Relaxed surfaces of Cs2TiTe3 (Cmcm)

Miller indices refer to the conventional cell with roughly a = 13.6 Å, b = 9.8 Å, c = 7.5 Å. A slab's termination, or an adsorbate's site, needn't be the most stable one. Unless it was free, the lattice is the bulk crystal's, which may come from another functional.

A (111) slab (8 Cs, 12 Te and 4 Ti atoms), relaxed in r2SCAN+rVV10 with the first 10 atoms held:
24
Lattice="8.4052 0 0 2.3191 10.9265 0 0 0 26.511" pbc="T T F"
Te 6.92 6.602 11.289
Ti 7.913 9.151 11.455
Cs 5.678 3.092 11.998
Te 9.891 10.733 12.502
Cs 3.624 7.585 12.882
Cs 2.462 1.3 13.629
Te 6.92 9.079 14.009
Cs 8.813 5.794 14.513
Ti 8.898 10.661 15.056
Te 7.572 2.283 15.222
Te 8.034 4.803 7.75
Cs 5.117 7.34 8.157
Cs 0.584 1.349 9.17
Te 9.908 8.393 9.56
Ti 8.985 5.923 9.815
Te 6.252 10.653 10.227
Te 2.08 4.333 11.21
Te 4.006 4.553 15.301
Te 2.153 9.159 16.284
Ti 5.506 2.963 16.696
Te 4.584 0.493 16.951
Cs 5.502 7.537 17.341
Cs 0.969 1.545 18.354
Te 6.457 4.082 18.761

A (111) slab (8 Cs, 12 Te and 4 Ti atoms), relaxed in r2SCAN+rVV10 with the first 12 atoms held:
24
Lattice="8.4052 0 0 2.3191 10.9265 0 0 0 28.1959" pbc="T T F"
Cs 2.462 1.3 11.752
Te 6.92 9.079 12.132
Cs 8.813 5.794 12.636
Ti 8.898 10.661 13.178
Te 7.572 2.283 13.345
Te 4.04 4.702 13.629
Te 2.046 9.136 14.566
Te 4.601 0.629 14.851
Ti 5.594 3.178 15.018
Cs 5.678 8.045 15.56
Te 7.572 4.76 16.064
Cs 1.305 1.611 16.444
Te 6.443 10.925 8.471
Te 8.226 6.884 8.941
Cs 4.096 7.933 9.238
Cs 6.295 2.996 9.68
Ti 7.978 9.322 9.758
Te 10.134 10.575 10.603
Te 4.358 3.263 17.593
Ti 6.513 4.516 18.437
Cs 8.197 10.842 18.516
Cs 1.99 5.906 18.958
Te 6.266 6.955 19.255
Te 8.048 2.914 19.725

A (201) slab (12 Cs, 18 Te and 6 Ti atoms), relaxed in r2SCAN+rVV10 with the first 14 atoms held:
36
Lattice="10.1149 0 0 -5.0574 9.9594 0 0 0 30.7619" pbc="T T F"
Cs 1.707 3.624 12.654
Cs 3.35 8.152 13.149
Te 5.057 4.879 14.007
Ti 5.876 2.267 14.141
Te 8.457 2.267 14.141
Te 0 9.614 14.275
Cs -1.707 6.341 15.133
Cs 1.707 0.91 15.628
Te 5.057 7.596 16.487
Te 1.657 4.984 16.621
Ti 4.239 4.984 16.621
Te 5.057 2.372 16.755
Cs 1.707 9.058 17.613
Cs -1.707 3.627 18.108
Cs 3.025 2.724 8.443
Te -0.31 4.407 8.797
Te -0.287 9.04 8.923
Te 3.271 6.547 9.552
Ti 0.706 6.656 9.569
Cs 8.418 0.73 9.81
Cs 6.76 5.822 10.61
Te 5.21 2.097 11.433
Ti -0.802 9.523 11.634
Te -3.374 9.706 11.748
Te 0 6.873 12.071
Te 0 0.378 18.691
Te -1.684 7.505 19.014
Ti 5.859 7.687 19.128
Te 4.905 5.154 19.329
Cs 3.355 1.429 20.152
Cs 1.697 6.521 20.952
Ti 9.409 0.596 21.192
Te 6.844 0.704 21.209
Te 5.344 8.17 21.839
Te 0.31 2.844 21.965
Cs 7.09 4.527 22.319

A (110) slab (8 Cs, 12 Te and 4 Ti atoms), relaxed in r2SCAN+rVV10:
24
Lattice="7.3566 0 0 0 8.4052 0 0 0 32.2336" pbc="T T F"
Cs 1.839 5.688 8.509
Te 5.517 7.226 9.657
Te 3.684 3.466 10.796
Te 7.351 3.466 10.796
Cs 1.839 0.238 11.169
Ti 5.517 5.379 11.467
Ti 1.839 4.269 12.685
Cs 5.517 1.102 13.277
Te 3.684 6.17 13.353
Te 7.351 6.17 13.353
Te 1.839 2.496 14.577
Cs 5.517 4.079 15.902
Cs 1.839 7.517 16.332
Te 5.517 0.695 17.657
Te 0.006 5.426 18.881
Te 3.672 5.426 18.881
Cs 1.839 2.088 18.956
Ti 5.517 7.327 19.549
Ti 1.839 6.217 20.767
Cs 5.517 2.953 21.065
Te 0.006 8.129 21.438
Te 3.673 8.129 21.438
Te 1.839 4.37 22.576
Cs 5.517 5.907 23.725

A (021) slab (12 Cs, 18 Te and 6 Ti atoms), relaxed in r2SCAN+rVV10 with the first 14 atoms held:
36
Lattice="11.1699 0 0 3.1 10.7311 0 0 0 28.8828" pbc="T T F"
Te 10.543 5.601 12.358
Te 8.307 8.574 12.358
Te 4.252 3.197 12.681
Cs 7.843 0.017 14.076
Ti 8.584 6.455 14.074
Cs 2.193 7.53 14.076
Te 8.12 3.779 14.441
Te 5.885 6.752 14.441
Cs 11.811 3.002 14.806
Ti 5.42 4.076 14.809
Cs 6.162 10.514 14.806
Te 9.753 7.334 16.201
Te 5.697 1.958 16.525
Te 3.462 4.93 16.525
Te 0.146 0.195 8.069
Te 8.872 6.564 8.76
Cs 11.764 3.874 9.122
Cs 3.471 0.307 10.054
Te 12.955 7.355 10.105
Ti 13.167 9.993 10.065
Te 10.553 10.417 10.053
Ti 10.203 7.678 10.62
Cs 5.425 6.744 10.685
Cs 7.957 3.282 10.781
Te 0.112 0.174 12.194
Te 13.893 10.358 16.689
Cs 6.047 7.249 18.102
Cs 8.58 3.788 18.198
Ti 3.801 2.854 18.263
Te 3.452 0.115 18.83
Ti 0.838 0.538 18.818
Te 1.05 3.176 18.778
Cs 10.533 10.224 18.829
Cs 2.24 6.658 19.761
Te 5.133 3.968 20.123
Te 13.859 10.337 20.814
